Relaxed structures from a DFT study of the fcc Ir(111) / Al-terminated θ-CuAl2(110) junction

They can include metastable forms and reference structures, such as a clean host or a free molecule. Learned potentials proposed many of the starting structures, and made any amorphous part.

The stack (Al10Cu6Ir15), relaxed in r2SCAN under constraints:
31
Lattice="4.7921 0 0 -2.4336 4.128 0 0 0 34" pbc="T T F"
Ir 0.776 1.358 6.5
Ir 3.159 2.734 6.5
Ir 0.751 4.11 6.5
Ir 3.972 1.361 8.703
Ir 1.564 2.737 8.703
Ir -0.845 4.113 8.703
Ir 0.005 0.009 10.881
Ir 2.384 1.357 10.883
Ir -0.041 2.742 10.882
Ir 0.797 1.395 13.102
Ir 3.14 2.764 13.07
Ir 0.787 4.108 13.07
Ir 3.917 1.366 15.216
Ir -0.812 4.068 15.216
Ir 1.558 2.728 15.9
Al 0.383 0.671 17.193
Cu 2.778 0.663 17.533
Cu -0.84 2.73 17.533
Al 1.56 2.733 18.48
Al 3.996 1.343 19.704
Al -0.874 4.125 19.705
Al 1.565 2.739 21.119
Cu 2.779 0.676 21.833
Cu -0.83 2.738 21.832
Al 0.386 0.676 22.625
Al 2.727 2.076 23.973
Al 0.403 3.403 23.973
Al 0.386 0.676 25.321
Cu 2.782 0.676 26.121
Cu -0.831 2.74 26.121
Al 1.565 2.74 26.921

The stack (Al10Cu6Ir15), relaxed in r2SCAN under constraints:
31
Lattice="4.7921 0 0 -2.4336 4.128 0 0 0 34" pbc="T T F"
Ir 0.776 1.358 6.5
Ir 3.159 2.734 6.5
Ir 0.751 4.11 6.5
Ir 3.972 1.361 8.703
Ir 1.564 2.737 8.703
Ir -0.845 4.113 8.703
Ir 2.384 1.38 10.886
Ir -0.022 2.729 10.877
Ir 2.342 4.12 10.881
Ir 0.803 1.339 13.109
Ir -1.602 2.756 13.065
Ir 0.733 4.108 13.072
Ir 3.925 1.393 15.214
Ir 1.592 2.808 15.214
Ir 1.587 0.028 15.913
Al 0.375 2.084 17.211
Cu 3.981 0.026 17.531
Cu 2.77 2.093 17.512
Al 1.59 0.026 18.475
Al -0.828 1.408 19.691
Al 1.573 2.772 19.69
Al 1.593 0.026 21.101
Cu 3.991 0.026 21.812
Cu 0.375 2.092 21.81
Al 2.773 2.091 22.597
Al 0.432 0.691 23.945
Al 0.322 3.491 23.945
Al 2.773 2.091 25.292
Cu 3.99 0.027 26.093
Cu 0.377 2.091 26.093
Al 1.594 0.027 26.893

The stack (Al10Cu6Ir15), relaxed in r2SCAN under constraints:
31
Lattice="4.7921 0 0 -2.4336 4.128 0 0 0 34" pbc="T T F"
Ir 0.776 1.358 6.5
Ir 3.159 2.734 6.5
Ir 0.751 4.11 6.5
Ir 3.972 1.361 8.703
Ir 1.564 2.737 8.703
Ir -0.845 4.113 8.703
Ir 2.378 1.366 10.884
Ir -0.035 2.736 10.871
Ir 2.35 4.111 10.871
Ir 3.164 0.026 13.063
Ir 0.824 1.362 13.063
Ir 3.148 2.714 13.102
Ir -0.027 0.074 15.215
Ir 0.052 2.767 15.215
Ir 2.398 1.401 15.935
Al -1.217 3.461 17.187
Cu 0.007 1.404 17.538
Cu 1.18 3.472 17.538
Al 2.398 1.402 18.491
Al 0.04 0.009 19.712
Al -0.039 2.791 19.712
Al 2.394 1.394 21.127
Cu -0.003 1.395 21.841
Cu 1.179 3.458 21.841
Al -1.219 3.457 22.632
Al 3.555 0.73 23.98
Al 1.232 2.057 23.98
Al -1.219 3.457 25.328
Cu -0.003 1.393 26.128
Cu 1.177 3.457 26.128
Al 2.394 1.393 26.928

One of the parted halves (Ir15), relaxed in r2SCAN with the first 6 atoms held:
15
Lattice="4.7921 0 0 -2.4336 4.128 0 0 0 34" pbc="T T F"
Ir 0.776 1.358 6.5
Ir 3.159 2.734 6.5
Ir 0.751 4.11 6.5
Ir 3.972 1.361 8.703
Ir 1.564 2.737 8.703
Ir -0.845 4.113 8.703
Ir 2.381 1.368 10.893
Ir -0.028 2.744 10.893
Ir 2.356 4.119 10.893
Ir 0.788 1.373 13.095
Ir -1.62 2.75 13.095
Ir 0.763 4.125 13.095
Ir 1.605 0.004 15.244
Ir -0.806 1.381 15.244
Ir 1.58 2.758 15.244

One of the parted halves (Al10Cu6), relaxed in r2SCAN with the first 7 atoms held:
16
Lattice="4.7921 0 0 -2.4336 4.128 0 0 0 34" pbc="T T F"
Al 0.386 0.676 22.625
Al 2.727 2.076 23.973
Al 0.403 3.403 23.973
Al 0.386 0.676 25.321
Cu 2.782 0.676 26.121
Cu -0.831 2.74 26.121
Al 1.565 2.74 26.921
Al 0.396 0.679 17.054
Cu 2.791 0.678 17.578
Cu -0.822 2.743 17.577
Al 1.573 2.742 18.316
Al 1.569 0.004 19.716
Al -0.79 1.351 19.716
Al 1.567 2.74 21.049
Cu 2.783 0.676 21.843
Cu -0.829 2.74 21.845
